Relaxed structures from a DFT study of C on Si's site next to interstitial Co in Si (Fd-3m)

They can include metastable forms, forms that only their symmetry keeps from distorting, and reference structures, such as a clean host or a free molecule. Many lattices were held, and may come from another functional. Learned potentials proposed many of the starting structures, and made any amorphous part.

A supercell with the defect (1 C, 1 Co and 215 Si atoms, net moment 1 μB), relaxed in HSE06:
217
Lattice="16.3327 0 0 0 0 16.3327 0 -16.3327 0" pbc="T T T"
Si 0.686 -15.654 0.682
Si 6.129 -15.657 0.692
Si 11.563 -15.637 0.664
Si 3.404 -12.932 0.683
Si 8.851 -12.942 0.701
Si 14.289 -12.925 0.682
Si 0.678 -10.207 0.683
Si 6.126 -10.213 0.682
Si 11.564 -10.196 0.701
Si 3.397 -7.485 0.682
Si 8.852 -7.503 0.663
Si 14.287 -7.482 0.691
Si 0.669 -4.76 0.701
Si 6.108 -4.759 0.664
Si 11.569 -4.764 0.69
Si 3.415 -2.047 0.701
Si 8.846 -2.042 0.69
Si 14.307 -2.048 0.664
Si 4.766 -14.293 2.047
Si 15.66 -14.284 2.04
Si 2.042 -11.569 2.042
Si 4.757 -8.854 2.041
Si 15.651 -8.845 2.047
Si 7.446 -6.165 1.985
Si 10.209 -3.402 2.039
Si 12.971 -0.64 1.987
Si 10.208 -14.32 2.073
Si 7.49 -11.569 2.051
Si 12.926 -11.569 2.051
Si 10.208 -8.818 2.074
Si 2.042 -6.121 2.051
Si 12.924 -6.118 2.055
Si 4.793 -3.403 2.074
Si 15.624 -3.403 2.073
Si 2.042 -0.685 2.051
Si 7.493 -0.687 2.055
Si 8.785 -4.827 3.341
Si 11.632 -1.981 3.341
Si 3.412 -15.661 3.412
Si 14.301 -15.643 3.403
Si 0.684 -12.926 3.408
Si 6.133 -12.94 3.412
Si 11.568 -12.938 3.414
Si 3.399 -10.212 3.408
Si 8.848 -10.201 3.414
Si 14.282 -10.199 3.412
Si 0.671 -7.478 3.412
Si 6.115 -7.495 3.403
Si 3.41 -4.763 3.414
Si 0.673 -2.043 3.414
Si 8.862 -15.714 3.452
Si 11.553 -7.424 3.452
Si 14.229 -4.749 3.452
Si 6.187 -2.058 3.451
Co 10.205 -3.396 4.543
Si 2.044 -14.296 4.769
Si 7.501 -14.311 4.768
Si 12.927 -14.304 4.772
Si 4.769 -11.571 4.769
Si 10.208 -11.569 4.771
Si 15.647 -11.566 4.769
Si 2.039 -8.842 4.769
Si 7.49 -8.835 4.771
Si 12.915 -8.826 4.768
Si 4.777 -6.121 4.771
Si 15.632 -6.11 4.768
Si 10.175 -6.037 4.819
Si 2.042 -3.402 4.771
Si 7.573 -3.436 4.818
Si 12.844 -3.371 4.819
Si 10.241 -0.767 4.819
Si 4.785 -0.696 4.768
Si 15.64 -0.684 4.772
Si 0.675 -15.658 6.128
Si 6.189 -15.717 6.127
Si 11.577 -15.684 6.135
Si 3.419 -12.947 6.13
Si 8.851 -12.94 6.129
Si 14.286 -12.936 6.128
Si 0.663 -10.191 6.13
Si 6.13 -10.203 6.128
Si 11.564 -10.2 6.129
Si 3.408 -7.481 6.128
Si 8.839 -7.456 6.135
Si 14.226 -7.421 6.127
Si 0.671 -4.759 6.129
Si 6.155 -4.771 6.135
Si 3.412 -2.047 6.129
Si 14.259 -2.034 6.135
Si 11.277 -4.473 6.364
Si 9.137 -2.333 6.368
Si 4.802 -14.329 7.48
Si 10.211 -14.31 7.483
Si 15.623 -14.321 7.491
Si 2.042 -11.569 7.484
Si 7.49 -11.571 7.484
Si 12.926 -11.567 7.485
Si 4.794 -8.817 7.49
Si 10.205 -8.828 7.484
Si 15.614 -8.809 7.481
Si 2.04 -6.121 7.484
Si 7.572 -6.038 7.513
Si 12.818 -6.013 7.454
Si 4.782 -3.405 7.484
Si 15.633 -3.4 7.483
Si 7.596 -0.792 7.456
Si 12.846 -0.765 7.515
Si 2.044 -0.684 7.485
C 10.21 -3.402 7.66
Si 9.04 -4.571 8.739
Si 11.377 -2.233 8.742
Si 3.409 -15.657 8.844
Si 8.849 -15.68 8.838
Si 0.668 -12.943 8.844
Si 6.129 -12.937 8.843
Si 11.566 -12.937 8.841
Si 3.415 -10.196 8.843
Si 8.848 -10.202 8.841
Si 14.286 -10.202 8.844
Si 0.673 -7.481 8.843
Si 11.567 -7.46 8.839
Si 6.174 -7.437 8.85
Si 3.409 -4.762 8.841
Si 14.263 -4.762 8.838
Si 0.674 -2.044 8.841
Si 6.15 -2.044 8.839
Si 14.242 -15.701 8.852
Si 2.044 -14.293 10.203
Si 7.489 -14.306 10.195
Si 12.923 -14.299 10.207
Si 4.766 -11.571 10.202
Si 10.208 -11.569 10.199
Si 15.65 -11.567 10.203
Si 2.04 -8.844 10.202
Si 7.493 -8.838 10.206
Si 12.927 -8.834 10.196
Si 4.772 -6.118 10.206
Si 10.218 -6.069 10.172
Si 15.638 -6.122 10.195
Si 2.041 -3.403 10.199
Si 7.542 -3.392 10.172
Si 12.876 -3.413 10.173
Si 4.777 -0.683 10.197
Si 10.198 -0.735 10.173
Si 15.645 -0.687 10.207
Si 11.565 -15.686 11.54
Si 8.85 -7.451 11.54
Si 6.159 -4.76 11.54
Si 14.257 -2.045 11.54
Si 0.679 -15.656 11.564
Si 6.125 -15.653 11.567
Si 3.402 -12.93 11.567
Si 8.848 -12.941 11.556
Si 14.287 -12.931 11.564
Si 0.681 -10.208 11.567
Si 6.128 -10.207 11.564
Si 11.567 -10.2 11.556
Si 3.404 -7.483 11.564
Si 14.291 -7.486 11.567
Si 0.67 -4.762 11.555
Si 11.576 -4.772 11.584
Si 3.411 -2.044 11.556
Si 8.838 -2.034 11.585
Si 4.765 -14.292 12.929
Si 10.208 -14.309 12.911
Si 15.653 -14.29 12.926
Si 2.042 -11.569 12.929
Si 7.489 -11.577 12.919
Si 12.927 -11.561 12.921
Si 4.763 -8.848 12.926
Si 10.209 -8.829 12.911
Si 15.652 -8.846 12.929
Si 2.033 -6.122 12.919
Si 7.489 -6.121 12.926
Si 12.937 -6.131 12.939
Si 4.782 -3.402 12.911
Si 10.208 -3.403 12.932
Si 15.635 -3.403 12.911
Si 2.05 -0.684 12.921
Si 7.479 -0.674 12.939
Si 12.927 -0.684 12.926
Si 3.405 -15.656 14.292
Si 8.846 -15.65 14.294
Si 14.291 -15.653 14.286
Si 0.68 -12.931 14.292
Si 6.128 -12.932 14.292
Si 11.565 -12.928 14.277
Si 3.403 -10.208 14.292
Si 8.85 -10.21 14.275
Si 14.288 -10.206 14.292
Si 0.678 -7.483 14.292
Si 6.125 -7.486 14.286
Si 11.569 -7.489 14.294
Si 3.4 -4.761 14.275
Si 8.848 -4.763 14.294
Si 14.293 -4.765 14.294
Si 0.682 -2.046 14.277
Si 6.122 -2.041 14.294
Si 11.567 -2.043 14.294
Si 12.931 -14.279 15.64
Si 7.486 -8.859 15.639
Si 4.751 -6.125 15.64
Si 15.664 -0.68 15.64
Si 2.044 -14.292 15.652
Si 7.489 -14.291 15.661
Si 4.765 -11.571 15.652
Si 10.208 -11.568 15.659
Si 15.651 -11.566 15.652
Si 2.04 -8.846 15.652
Si 12.928 -8.847 15.661
Si 10.211 -6.123 15.653
Si 15.652 -6.122 15.661
Si 2.042 -3.403 15.659
Si 7.488 -3.399 15.653
Si 12.928 -3.406 15.653
Si 4.764 -0.683 15.661
Si 10.205 -0.683 15.653
